Relaxed structures from a DFT study of C on Si's site next to Zn on Si's site in Si (Fd-3m)

They can include metastable forms, forms that only their symmetry keeps from distorting, and reference structures, such as a clean host or a free molecule. Many lattices were held, and may come from another functional. Learned potentials proposed many of the starting structures, and made any amorphous part.

A supercell with the defect (1 C, 214 Si and 1 Zn atoms, charge -1, net moment 1 μB), relaxed in r2SCAN:
216
Lattice="16.3327 0 0 0 0 16.3327 0 -16.3327 0" pbc="T T T"
Si 0.682 -15.699 0.593
Si 11.66 -15.664 0.594
Si 14.298 -13.029 0.584
Si 14.311 -1.98 0.614
Si 6.129 -15.653 0.678
Si 3.411 -12.925 0.671
Si 8.864 -12.938 0.673
Si 0.678 -10.214 0.679
Si 6.131 -10.21 0.676
Si 11.582 -10.225 0.672
Si 3.401 -7.487 0.681
Si 8.851 -7.496 0.677
Si 14.292 -7.483 0.678
Si 6.133 -4.768 0.679
Si 11.558 -4.768 0.676
Si 0.674 -4.747 0.685
Si 3.412 -2.046 0.686
Si 8.853 -2.042 0.678
Si 4.763 -14.292 2.035
Si 10.268 -14.307 1.982
Si 15.669 -14.337 1.987
Si 2.043 -11.576 2.036
Si 7.496 -11.576 2.034
Si 12.949 -11.632 1.982
Si 4.765 -8.851 2.04
Si 10.221 -8.857 2.035
Si 15.653 -8.849 2.037
Si 2.037 -6.119 2.038
Si 7.492 -6.132 2.041
Si 12.931 -6.118 2.038
Si 4.774 -3.406 2.042
Si 10.207 -3.405 2.045
Si 15.626 -3.363 2.004
Si 2.024 -0.678 2.01
Si 7.494 -0.681 2.037
Si 12.928 -0.718 2.023
Si 3.397 -15.659 3.389
Si 8.88 -15.652 3.373
Si 14.293 -15.671 3.369
Si 0.676 -12.953 3.378
Si 6.129 -12.934 3.399
Si 11.583 -12.943 3.383
Si 3.402 -10.213 3.403
Si 8.854 -10.213 3.398
Si 14.293 -10.242 3.369
Si 0.678 -7.486 3.403
Si 6.125 -7.489 3.403
Si 11.577 -7.489 3.398
Si 3.403 -4.764 3.404
Si 8.848 -4.767 3.404
Si 14.3 -4.748 3.386
Si 0.678 -2.043 3.385
Si 6.133 -2.042 3.405
Si 11.56 -2.036 3.406
Si 7.501 -14.297 4.748
Si 12.945 -14.303 4.746
Si 15.655 -11.582 4.75
Si 12.939 -8.862 4.748
Si 2.038 -14.298 4.755
Si 4.764 -11.574 4.763
Si 10.22 -11.578 4.751
Si 7.49 -8.85 4.761
Si 2.039 -8.849 4.764
Si 4.763 -6.127 4.765
Si 10.215 -6.127 4.763
Si 15.647 -6.12 4.76
Si 2.037 -3.397 4.759
Si 7.49 -3.404 4.769
Si 12.931 -3.399 4.756
Si 4.764 -0.68 4.76
Si 10.206 -0.683 4.766
Si 15.654 -0.681 4.751
Si 0.675 -15.654 6.123
Si 6.128 -15.652 6.128
Si 11.576 -15.654 6.118
Si 3.397 -12.934 6.124
Si 8.852 -12.933 6.118
Si 14.293 -12.937 6.119
Si 0.679 -10.216 6.125
Si 6.125 -10.21 6.124
Si 11.574 -10.21 6.118
Si 3.4 -7.488 6.128
Si 8.848 -7.485 6.123
Si 14.292 -7.488 6.128
Si 0.677 -4.762 6.125
Si 6.122 -4.764 6.128
Si 11.574 -4.76 6.125
Si 3.4 -2.039 6.126
Si 8.848 -2.039 6.132
Si 14.292 -2.039 6.12
Si 4.746 -14.296 7.498
Si 10.214 -14.292 7.481
Si 15.65 -14.294 7.49
Si 2.035 -11.577 7.494
Si 7.485 -11.572 7.483
Si 12.932 -11.57 7.482
Si 15.647 -8.856 7.496
Si 4.762 -8.849 7.488
Si 10.211 -8.846 7.482
Si 2.037 -6.125 7.489
Si 7.486 -6.124 7.488
Si 12.934 -6.109 7.499
Si 4.762 -3.4 7.489
Si 10.216 -3.398 7.492
Si 15.65 -3.398 7.489
Si 2.036 -0.679 7.49
Si 7.494 -0.679 7.494
Si 12.935 -0.678 7.487
Si 6.117 -12.931 8.847
Si 11.568 -12.927 8.842
Si 8.845 -10.206 8.844
Si 6.122 -7.485 8.849
Si 11.571 -7.48 8.848
Si 8.848 -4.761 8.849
Si 6.127 -2.038 8.848
Si 8.865 -15.652 8.859
Si 14.287 -15.651 8.858
Si 3.369 -15.65 8.878
Si 0.672 -12.938 8.863
Si 3.398 -10.21 8.851
Si 14.291 -10.225 8.865
Si 0.676 -7.484 8.857
Si 3.397 -4.762 8.852
Si 14.285 -4.729 8.879
Si 0.675 -2.038 8.852
Si 11.576 -2.034 8.86
Si 7.487 -14.289 10.203
Si 12.921 -14.281 10.211
Si 4.752 -11.575 10.215
Si 10.207 -11.564 10.203
Si 15.641 -11.599 10.24
Si 2.034 -8.852 10.218
Si 7.482 -8.845 10.211
Si 12.93 -8.843 10.209
Si 4.76 -6.123 10.213
Si 10.213 -6.115 10.214
Si 15.647 -6.11 10.221
Si 2.036 -3.397 10.216
Si 7.491 -3.397 10.213
Si 4.765 -0.678 10.206
Si 10.238 -0.672 10.236
Si 15.651 -0.68 10.221
Si 1.983 -14.305 10.267
Si 12.941 -3.342 10.269
Si 6.128 -15.651 11.567
Si 11.609 -15.645 11.613
Si 14.288 -12.977 11.616
Si 3.385 -12.938 11.579
Si 8.841 -12.923 11.562
Si 0.672 -10.222 11.579
Si 6.115 -10.207 11.572
Si 11.568 -10.203 11.566
Si 3.393 -7.482 11.576
Si 8.848 -7.481 11.571
Si 14.289 -7.481 11.577
Si 6.124 -4.76 11.572
Si 0.668 -4.739 11.592
Si 11.577 -4.747 11.579
Si 3.407 -2.033 11.565
Si 8.86 -2.036 11.574
Si 0.591 -15.658 11.662
Si 14.292 -1.945 11.665
Si 4.766 -14.292 12.93
Si 10.206 -14.278 12.917
Si 1.984 -11.626 12.945
Si 7.486 -11.565 12.928
Si 12.923 -11.572 12.92
Si 4.744 -8.856 12.936
Si 10.212 -8.843 12.929
Si 15.649 -8.849 12.934
Si 2.032 -6.113 12.938
Si 7.497 -6.11 12.933
Si 12.938 -6.109 12.941
Si 4.758 -3.397 12.933
Si 10.266 -3.344 12.942
Si 2.04 -0.686 12.934
Si 7.491 -0.677 12.929
Si 15.659 -3.348 12.976
Si 15.403 -14.471 13.11
Si 13.099 -0.427 13.109
C 14.171 -15.533 14.17
Si 8.858 -15.65 14.287
Si 3.403 -15.648 14.287
Si 0.594 -13.023 14.297
Si 11.611 -12.976 14.283
Si 6.128 -12.93 14.289
Si 3.37 -10.238 14.292
Si 8.866 -10.223 14.29
Si 14.29 -10.22 14.29
Si 0.674 -7.483 14.296
Si 6.127 -7.489 14.291
Si 11.573 -7.482 14.293
Si 3.392 -4.75 14.3
Si 8.878 -4.736 14.286
Si 14.286 -4.733 14.31
Si 0.678 -1.96 14.335
Si 6.128 -2.039 14.291
Si 11.659 -1.958 14.3
Si 13.101 -14.471 15.398
Zn 15.359 -0.44 15.418
Si 7.493 -14.293 15.647
Si 4.768 -11.566 15.649
Si 10.241 -11.599 15.641
Si 7.497 -8.857 15.649
Si 12.936 -8.85 15.648
Si 7.493 -3.401 15.649
Si 10.219 -0.682 15.65
Si 2.043 -14.292 15.659
Si 15.655 -11.583 15.652
Si 2.037 -8.849 15.653
Si 4.762 -6.122 15.653
Si 10.205 -6.127 15.654
Si 15.65 -6.111 15.653
Si 2.02 -3.371 15.654
Si 12.923 -3.386 15.69
Si 4.763 -0.679 15.65

A supercell with the defect (1 C, 62 Si and 1 Zn atoms, charge -1, net moment 1 μB), relaxed in r2SCAN:
64
Lattice="10.8884 0 0 0 0 10.8885 0 -10.8885 0" pbc="T T T"
Si 0.716 -10.196 0.715
Si 3.398 -7.527 0.723
Si 8.823 -7.481 0.677
Si 6.114 -4.759 0.694
Si 0.68 -4.747 0.676
Si 8.853 -2.03 0.68
Si 6.039 -10.22 0.764
Si 3.401 -1.956 0.759
Si 10.2 -8.831 2.027
Si 2.037 -6.112 2.033
Si 10.239 -3.36 2.047
Si 7.482 -0.688 2.047
Si 7.438 -6.156 2.058
Si 4.764 -3.362 2.075
Si 4.518 -9.023 2.219
Si 2.204 -0.43 2.206
C 3.276 -10.094 3.287
Si 8.849 -10.204 3.399
Si 6.04 -7.57 3.415
Si 0.716 -7.52 3.39
Si 8.854 -4.772 3.405
Si 3.393 -4.75 3.415
Si 0.757 -1.97 3.402
Si 6.125 -1.979 3.44
Si 2.205 -9.013 4.513
Zn 4.478 -0.443 4.532
Si 7.484 -8.85 4.773
Si 4.765 -6.124 4.763
Si 10.233 -6.145 4.763
Si 2.045 -3.382 4.794
Si 7.478 -3.386 4.766
Si 10.217 -0.679 4.761
Si 3.406 -7.568 6.038
Si 0.758 -10.21 6.052
Si 6.128 -10.249 6.057
Si 8.855 -7.485 6.113
Si 0.687 -4.773 6.112
Si 6.12 -4.759 6.13
Si 8.864 -2.05 6.132
Si 3.43 -1.984 6.065
Si 4.772 -8.881 7.444
Si 10.241 -8.854 7.443
Si 2.056 -6.158 7.442
Si 7.486 -6.13 7.482
Si 4.742 -3.373 7.456
Si 10.227 -3.411 7.492
Si 2.049 -0.709 7.466
Si 7.481 -0.681 7.469
Si 3.398 -10.217 8.832
Si 0.683 -7.482 8.829
Si 6.118 -7.499 8.843
Si 3.405 -4.76 8.842
Si 8.843 -4.762 8.846
Si 6.121 -2.046 8.841
Si 8.856 -10.211 8.855
Si 0.686 -2.028 8.854
Si 7.44 -8.864 10.241
Si 2.039 -8.838 10.196
Si 4.742 -6.143 10.226
Si 10.203 -6.121 10.204
Si 2.052 -3.361 10.238
Si 7.484 -3.399 10.214
Si 4.765 -0.681 10.207
Si 10.233 -0.681 10.229

A supercell with the defect (1 C, 62 Si and 1 Zn atoms, charge -1, net moment 1 μB), relaxed in HSE06:
64
Lattice="10.8884 0 0 0 0 10.8885 0 -10.8885 0" pbc="T T T"
Si 0.714 -10.194 0.712
Si 3.394 -7.525 0.721
Si 8.821 -7.48 0.677
Si 6.113 -4.757 0.696
Si 0.678 -4.746 0.676
Si 8.853 -2.03 0.679
Si 6.036 -10.218 0.765
Si 3.401 -1.951 0.762
Si 10.201 -8.829 2.024
Si 2.037 -6.11 2.032
Si 10.239 -3.359 2.048
Si 7.487 -0.684 2.043
Si 7.438 -6.156 2.058
Si 4.765 -3.358 2.078
Si 4.511 -9.02 2.216
Si 2.201 -0.424 2.204
C 3.264 -10.082 3.275
Si 8.852 -10.203 3.397
Si 6.037 -7.57 3.413
Si 0.714 -7.518 3.389
Si 8.854 -4.774 3.405
Si 3.392 -4.749 3.416
Si 0.758 -1.969 3.403
Si 6.145 -1.987 3.439
Si 2.202 -9.01 4.508
Zn 4.459 -0.434 4.522
Si 7.488 -8.847 4.767
Si 4.765 -6.124 4.763
Si 10.233 -6.145 4.763
Si 2.043 -3.385 4.795
Si 7.486 -3.394 4.772
Si 10.218 -0.68 4.761
Si 3.405 -7.569 6.035
Si 0.759 -10.211 6.051
Si 6.146 -10.246 6.065
Si 8.855 -7.485 6.113
Si 0.686 -4.776 6.113
Si 6.119 -4.762 6.132
Si 8.868 -2.053 6.134
Si 3.423 -1.994 6.075
Si 4.772 -8.883 7.442
Si 10.242 -8.855 7.441
Si 2.057 -6.159 7.441
Si 7.487 -6.132 7.483
Si 4.742 -3.378 7.462
Si 10.229 -3.413 7.495
Si 2.046 -0.71 7.468
Si 7.488 -0.687 7.474
Si 3.396 -10.219 8.832
Si 0.681 -7.483 8.828
Si 6.116 -7.5 8.843
Si 3.404 -4.762 8.846
Si 8.842 -4.763 8.847
Si 6.121 -2.047 8.843
Si 8.856 -10.21 8.857
Si 0.685 -2.029 8.857
Si 7.44 -8.864 10.241
Si 2.039 -8.837 10.193
Si 4.744 -6.143 10.227
Si 10.204 -6.121 10.203
Si 2.053 -3.359 10.241
Si 7.484 -3.4 10.215
Si 4.766 -0.68 10.206
Si 10.233 -0.68 10.229

A supercell with the defect (1 C, 62 Si and 1 Zn atoms, charge -1, net moment 1 μB), relaxed in PBEsol:
64
Lattice="10.8884 0 0 0 0 10.8885 0 -10.8885 0" pbc="T T T"
Si 0.716 -10.197 0.717
Si 3.403 -7.531 0.727
Si 8.821 -7.481 0.678
Si 6.114 -4.761 0.694
Si 0.682 -4.746 0.673
Si 8.853 -2.03 0.681
Si 6.036 -10.223 0.771
Si 3.4 -1.955 0.763
Si 10.197 -8.832 2.028
Si 2.037 -6.112 2.032
Si 10.24 -3.359 2.047
Si 7.433 -6.16 2.063
Si 4.768 -3.362 2.076
Si 7.475 -0.697 2.054
Si 4.516 -9.031 2.226
Si 2.206 -0.428 2.208
C 3.276 -10.097 3.289
Si 8.844 -10.205 3.401
Si 6.037 -7.577 3.419
Si 0.717 -7.522 3.391
Si 8.853 -4.771 3.404
Si 3.393 -4.749 3.415
Si 0.761 -1.968 3.4
Si 6.104 -1.969 3.457
Si 2.208 -9.015 4.51
Zn 4.472 -0.423 4.511
Si 7.479 -8.856 4.782
Si 4.764 -6.124 4.764
Si 10.234 -6.143 4.764
Si 2.051 -3.375 4.797
Si 7.473 -3.382 4.764
Si 10.217 -0.679 4.761
Si 6.107 -10.265 6.044
Si 0.764 -10.208 6.05
Si 3.405 -7.573 6.037
Si 3.456 -1.968 6.049
Si 8.858 -7.487 6.113
Si 0.691 -4.771 6.11
Si 6.123 -4.761 6.13
Si 8.864 -2.051 6.132
Si 4.777 -8.882 7.444
Si 10.244 -8.856 7.442
Si 2.058 -6.159 7.439
Si 7.488 -6.133 7.483
Si 4.745 -3.37 7.453
Si 10.23 -3.411 7.492
Si 2.056 -0.711 7.46
Si 7.475 -0.678 7.465
Si 3.4 -10.216 8.832
Si 0.684 -7.481 8.829
Si 6.118 -7.499 8.845
Si 3.405 -4.757 8.838
Si 8.845 -4.762 8.845
Si 6.124 -2.046 8.841
Si 8.854 -10.21 8.855
Si 0.689 -2.025 8.851
Si 7.435 -8.867 10.245
Si 2.039 -8.837 10.198
Si 4.738 -6.142 10.225
Si 10.202 -6.122 10.205
Si 2.054 -3.357 10.237
Si 7.484 -3.4 10.216
Si 4.765 -0.682 10.207
Si 10.233 -0.681 10.228

A supercell with the defect (1 C, 62 Si and 1 Zn atoms, charge -1, net moment 1 μB), relaxed in RPBE:
64
Lattice="10.8884 0 0 0 0 10.8885 0 -10.8885 0" pbc="T T T"
Si 0.713 -10.197 0.713
Si 3.401 -7.526 0.722
Si 8.821 -7.481 0.678
Si 6.113 -4.76 0.694
Si 0.681 -4.746 0.674
Si 8.853 -2.03 0.681
Si 6.037 -10.219 0.768
Si 3.399 -1.955 0.761
Si 10.198 -8.831 2.027
Si 2.037 -6.111 2.032
Si 10.239 -3.36 2.048
Si 7.479 -0.692 2.05
Si 7.435 -6.158 2.062
Si 4.766 -3.362 2.076
Si 4.517 -9.021 2.216
Si 2.199 -0.43 2.202
C 3.269 -10.087 3.28
Si 8.847 -10.204 3.4
Si 6.038 -7.573 3.415
Si 0.713 -7.517 3.391
Si 8.854 -4.772 3.404
Si 3.393 -4.749 3.415
Si 0.76 -1.969 3.4
Si 6.122 -1.98 3.446
Si 2.2 -9.008 4.512
Zn 4.475 -0.434 4.523
Si 7.482 -8.852 4.776
Si 4.764 -6.124 4.764
Si 10.232 -6.143 4.764
Si 2.047 -3.38 4.795
Si 7.479 -3.387 4.766
Si 10.218 -0.679 4.761
Si 3.404 -7.57 6.037
Si 6.126 -10.256 6.058
Si 0.762 -10.208 6.051
Si 8.856 -7.486 6.113
Si 0.689 -4.773 6.111
Si 6.122 -4.761 6.13
Si 8.866 -2.051 6.133
Si 3.441 -1.984 6.064
Si 4.776 -8.882 7.444
Si 10.242 -8.857 7.443
Si 2.058 -6.159 7.441
Si 7.487 -6.133 7.483
Si 4.744 -3.375 7.458
Si 10.23 -3.412 7.493
Si 2.052 -0.71 7.464
Si 7.482 -0.681 7.471
Si 3.399 -10.217 8.832
Si 0.683 -7.481 8.828
Si 6.117 -7.499 8.844
Si 3.405 -4.76 8.841
Si 8.844 -4.762 8.846
Si 6.123 -2.046 8.842
Si 8.856 -10.209 8.856
Si 0.688 -2.027 8.853
Si 7.437 -8.867 10.243
Si 2.039 -8.837 10.196
Si 4.74 -6.142 10.225
Si 10.203 -6.122 10.205
Si 2.054 -3.359 10.238
Si 7.484 -3.4 10.216
Si 4.765 -0.682 10.207
Si 10.232 -0.681 10.228
